Relaxed structures: P63/mmc AuSn(10-10) on I41md NbAs(001)

4 cells of AuSn(10-10) on 8 of NbAs(001), with [1-213] along [010]; the film is strained by +0.9% and −2.3% in the plane and +1.0% along its normal. The learned potential PET-MAD placed the film on the substrate, for up to three pairs of terminations. DFT then relaxed up to 6 Å on each side of the interface, with the rest of the substrate held and the rest of the film rigid, and the same atoms of each slab alone.

The interface (32 As, 32 Au, 32 Nb and 32 Sn atoms), relaxed in r2SCAN+rVV10:
128
Lattice="-6.9071 0 0 -3.4535 -13.8142 0 0 0 38.4" pbc="T T F"
As -8.636 -12.094 6.66
As -5.183 -12.094 6.66
As -8.636 -8.641 6.66
As -5.183 -8.641 6.66
As -5.183 -5.187 6.66
As -1.729 -5.187 6.66
As -5.183 -1.734 6.66
As -1.729 -1.734 6.66
Nb -6.907 -10.367 7.585
Nb -3.453 -10.367 7.585
Nb -6.907 -6.913 7.585
Nb -3.453 -6.913 7.585
Nb -6.907 -3.46 7.585
Nb -3.453 -3.46 7.585
Nb -6.907 -0.006 7.585
Nb -3.453 -0.006 7.585
As -6.906 -12.094 9.584
As -3.453 -12.094 9.584
As -6.906 -8.641 9.584
As -3.453 -8.641 9.584
As -6.906 -5.187 9.584
As -3.453 -5.187 9.584
As -6.906 -1.734 9.584
As -3.453 -1.734 9.584
Nb -8.633 -10.366 10.557
Nb -5.179 -10.366 10.557
Nb -8.633 -6.912 10.557
Nb -5.179 -6.912 10.557
Nb -5.179 -3.459 10.557
Nb -1.725 -3.459 10.557
Nb -5.179 -0.005 10.557
Nb -1.725 -0.005 10.557
As -10.353 -13.801 12.519
As -6.914 -13.802 12.511
As -6.905 -10.37 12.521
As -3.446 -10.37 12.521
As -6.898 -6.93 12.51
As -3.453 -6.932 12.51
As -6.904 -3.457 12.503
As -3.464 -3.456 12.505
Nb -1.73 -5.209 13.446
Nb -8.628 -12.091 13.526
Nb -5.178 -12.087 13.488
Nb -8.62 -8.653 13.495
Nb -5.175 -8.637 13.499
Nb -5.179 -5.199 13.482
Nb -5.186 -1.712 13.496
Nb -1.733 -1.712 13.453
As -1.744 -3.483 15.323
As -5.23 -13.809 15.448
As -5.136 -10.371 15.449
As -8.582 -6.925 15.439
As -5.24 -3.447 15.426
As -8.617 -10.352 15.514
As -5.175 -6.91 15.483
As -5.142 -0.022 15.514
Nb -3.455 -5.177 16.243
Nb -3.407 -12.106 16.346
Nb -6.855 -8.665 16.33
Nb -7.009 -1.751 16.347
Nb -3.417 -8.597 16.444
Nb -3.454 -1.797 16.418
Nb -6.935 -5.17 16.47
Nb -6.898 -12.055 16.556
Sn -1.847 -3.458 18.198
Au -4.786 -13.488 18.357
Au -4.73 -3.804 18.356
Sn -4.447 -10.591 18.479
Au -2.465 -6.344 18.543
Sn -5.497 -0.916 18.626
Au -7.132 -10.093 18.769
Sn -6.758 -7.267 18.758
Au -8.958 -12.096 19.075
Au -4.272 -8.128 19.578
Au -2.993 -1.367 19.638
Au -6.92 -4.689 19.761
Sn -6.462 -12.461 20.503
Sn -4.436 -5.556 20.604
Sn -8.875 -9.124 20.672
Sn -7.356 -2.074 20.746
Sn -9.838 -12.389 21.73
Sn -5.531 -8.993 21.884
Sn -8.14 -5.586 21.97
Sn -3.853 -2.089 22.049
Au -5.326 -11.634 23.014
Au -7.923 -8.147 23.141
Au -3.614 -4.684 23.13
Au -6.238 -1.161 23.139
Au -7.524 -13.265 23.192
Au -3.175 -9.906 23.212
Au -5.76 -6.408 23.22
Au -1.462 -2.946 23.282
Sn -7.724 -10.737 24.439
Sn -3.407 -7.283 24.439
Sn -5.997 -3.83 24.439
Sn -1.68 -0.376 24.439
Sn -4.269 -10.738 25.672
Sn -6.859 -7.284 25.672
Sn -2.542 -3.831 25.672
Sn -5.132 -0.377 25.672
Au -4.052 -13.325 26.95
Au -8.801 -11.598 26.951
Au -6.642 -9.871 26.95
Au -4.484 -8.144 26.951
Au -2.325 -6.418 26.95
Au -7.074 -4.69 26.951
Au -4.915 -2.964 26.95
Au -2.757 -1.237 26.951
Sn -6.428 -12.464 28.143
Sn -9.018 -9.01 28.143
Sn -4.701 -5.556 28.143
Sn -7.292 -2.103 28.143
Sn -9.871 -12.474 29.498
Sn -5.554 -9.021 29.498
Sn -8.144 -5.567 29.498
Sn -3.827 -2.114 29.498
Au -7.494 -13.357 30.642
Au -5.342 -11.595 30.642
Au -3.178 -9.903 30.642
Au -7.932 -8.141 30.642
Au -5.768 -6.45 30.642
Au -3.615 -4.687 30.642
Au -1.451 -2.996 30.642
Au -6.206 -1.234 30.642
Sn -7.716 -10.751 31.825
Sn -3.399 -7.298 31.825
Sn -5.989 -3.844 31.825
Sn -1.672 -0.391 31.825

The strained slab of P63/mmc AuSn(10-10) alone (32 Au and 32 Sn atoms), relaxed in r2SCAN+rVV10:
64
Lattice="-6.9071 0 0 -3.4535 -13.8142 0 0 0 26.88" pbc="T T F"
Sn -4.212 -10.784 6.685
Sn -6.8 -7.329 6.685
Sn -2.486 -3.878 6.685
Sn -5.074 -0.422 6.685
Au -3.992 -13.388 7.866
Au -8.748 -11.631 7.863
Au -6.582 -9.934 7.867
Au -4.431 -8.177 7.863
Au -2.264 -6.482 7.866
Au -7.022 -4.723 7.864
Au -4.855 -3.027 7.866
Au -2.704 -1.271 7.863
Sn -6.372 -12.509 8.99
Sn -8.963 -9.055 8.991
Sn -4.645 -5.601 8.989
Sn -7.235 -2.147 8.991
Sn -9.847 -12.477 10.357
Sn -5.53 -9.023 10.357
Sn -8.12 -5.57 10.356
Sn -3.803 -2.116 10.357
Au -7.463 -13.337 11.562
Au -5.325 -11.614 11.565
Au -3.146 -9.883 11.563
Au -7.915 -8.161 11.566
Au -5.737 -6.429 11.563
Au -3.598 -4.707 11.565
Au -1.419 -2.976 11.563
Au -6.188 -1.254 11.566
Sn -7.691 -10.747 12.814
Sn -3.374 -7.293 12.814
Sn -5.964 -3.839 12.814
Sn -1.647 -0.386 12.814
Sn -4.236 -10.748 14.047
Sn -6.826 -7.294 14.047
Sn -2.509 -3.84 14.047
Sn -5.099 -0.387 14.047
Au -4.019 -13.335 15.325
Au -8.768 -11.607 15.326
Au -6.609 -9.881 15.325
Au -4.451 -8.154 15.326
Au -2.292 -6.428 15.325
Au -7.041 -4.7 15.326
Au -4.882 -2.974 15.325
Au -2.724 -1.247 15.326
Sn -6.395 -12.473 16.518
Sn -8.985 -9.02 16.518
Sn -4.668 -5.566 16.518
Sn -7.258 -2.113 16.518
Sn -9.838 -12.484 17.873
Sn -5.521 -9.031 17.873
Sn -8.111 -5.577 17.873
Sn -3.794 -2.124 17.873
Au -7.461 -13.367 19.017
Au -5.309 -11.604 19.017
Au -3.144 -9.913 19.017
Au -7.899 -8.151 19.017
Au -5.735 -6.46 19.017
Au -3.583 -4.697 19.017
Au -1.418 -3.006 19.017
Au -6.173 -1.244 19.017
Sn -7.683 -10.761 20.2
Sn -3.366 -7.308 20.2
Sn -5.956 -3.854 20.2
Sn -1.639 -0.401 20.2
